Relaxed structures: Pca21 ZrO2(100) on I41/a AgTcO4(001)

1 cell of ZrO2(100) on 1 of AgTcO4(001), with [010] along [100]; the film is strained by +3.2% and +2.8% in the plane and −1.9% along its normal. The learned potential PET-MAD placed the film on the substrate, for up to three pairs of terminations. DFT then relaxed up to 6 Å on each side of the interface, with the rest of the substrate held and the rest of the film rigid, and the same atoms of each slab alone.

The interface (8 Ag, 60 O, 8 Tc and 14 Zr atoms), relaxed in r2SCAN+rVV10:
90
Lattice="5.2266 0 0 0 5.2266 0 0 0 53.76" pbc="T T F"
O 3.758 0.839 6.547
O 1.46 4.388 6.546
Tc 2.61 5.226 7.495
Ag 5.222 2.612 7.629
O 1.785 1.201 8.442
O 3.436 4.027 8.445
O 4.447 1.225 9.535
O 0.774 4.006 9.528
Ag 2.609 2.612 10.411
Tc 5.226 0.001 10.474
O 1.219 0.755 11.433
O 4.009 4.471 11.435
O 4 1.883 12.42
O 1.227 3.343 12.42
Ag 2.613 0 13.386
Tc 0 2.613 13.386
O 0.73 1.387 14.352
O 4.497 3.84 14.352
O 3.343 1.387 15.282
O 1.883 3.84 15.282
Ag 0 0 16.248
Tc 2.613 2.613 16.248
O 1.387 1.883 17.214
O 3.84 3.343 17.214
O 3.84 0.73 18.143
O 1.387 4.497 18.143
Tc 2.613 0 19.109
Ag 0 2.613 19.109
O 1.883 1.227 20.075
O 3.343 4 20.075
O 4.497 1.227 21.005
O 0.73 4 21.005
Tc 0 0 21.971
Ag 2.613 2.613 21.971
O 1.227 0.73 22.937
O 4 4.497 22.937
O 1.248 3.347 23.849
O 3.987 1.876 23.87
Tc 0.006 2.624 24.807
Ag 2.618 0.01 24.91
O 4.504 3.872 25.739
O 0.716 1.385 25.786
O 1.874 3.698 26.818
O 3.325 1.467 26.922
Ag 0.043 0.155 27.656
Tc 2.652 2.671 27.946
O 3.984 3.684 28.525
O 1.397 1.741 28.866
O 1.35 4.226 29.381
O 3.901 1.399 29.625
Zr 0.004 2.964 30.323
Zr 2.478 0.306 30.548
O 3.603 3.874 31.187
O 1.068 1.604 31.518
O 1.087 4.202 31.925
O 3.55 1.188 32.3
Zr 2.466 2.936 32.894
Zr 5.197 0.301 33.16
O 4.158 3.737 33.757
O 1.382 1.608 34.172
O 1.391 4.213 34.458
O 4.177 1.079 34.91
Zr 5.219 2.928 35.46
Zr 2.446 0.314 35.767
O 3.487 3.69 36.318
O 1.04 1.593 36.809
O 1.039 4.206 37.005
O 3.487 1.078 37.497
Zr 2.448 2.927 38.045
Zr 5.217 0.315 38.356
O 4.176 3.695 38.908
O 1.393 1.609 39.397
O 1.395 4.222 39.592
O 4.177 1.079 40.083
Zr 5.219 2.928 40.633
Zr 2.446 0.314 40.941
O 3.487 3.69 41.492
O 1.068 1.596 41.897
O 1.056 4.233 42.316
O 3.504 1.2 42.628
Zr 2.492 2.84 43.302
Zr 5.195 0.365 43.446
O 3.793 4.192 44.112
O 0.922 1.922 44.398
O 3.361 1.968 45.242
O 0.82 4.707 45.227
Zr 4.566 3.452 45.997
Zr 1.899 0.932 46.155
O 3.302 4.718 46.851
O 0.64 2.178 47.038

The strained slab of Pca21 ZrO2(100) alone (28 O and 14 Zr atoms), relaxed in r2SCAN+rVV10:
42
Lattice="5.2266 0 0 0 5.2266 0 0 0 30.72" pbc="T T F"
O 1.819 4.791 6.525
O 4.378 2.108 6.726
Zr 0.561 3.544 7.404
Zr 3.114 0.835 7.564
O 1.638 2.09 8.341
O 4.333 4.589 8.318
O 1.542 4.531 9.158
O 3.89 1.579 9.449
Zr 2.496 2.978 10.119
Zr 5.201 0.232 10.251
O 4.184 3.822 10.93
O 1.397 1.622 11.242
O 1.39 4.21 11.661
O 4.194 1.082 12.068
Zr 0.01 2.93 12.618
Zr 2.463 0.317 12.926
O 3.505 3.693 13.476
O 1.058 1.595 13.968
O 1.057 4.209 14.164
O 3.505 1.08 14.655
Zr 2.466 2.93 15.204
Zr 0.009 0.318 15.515
O 4.193 3.697 16.066
O 1.411 1.612 16.555
O 1.413 4.224 16.75
O 4.194 1.082 17.241
Zr 0.01 2.93 17.792
Zr 2.463 0.317 18.099
O 3.505 3.693 18.65
O 1.086 1.598 19.055
O 1.074 4.236 19.475
O 3.522 1.203 19.786
Zr 2.51 2.842 20.461
Zr 5.213 0.368 20.604
O 3.81 4.195 21.27
O 0.94 1.925 21.556
O 3.379 1.971 22.4
O 0.838 4.709 22.385
Zr 4.584 3.455 23.155
Zr 1.917 0.935 23.313
O 3.32 4.721 24.009
O 0.658 2.181 24.196
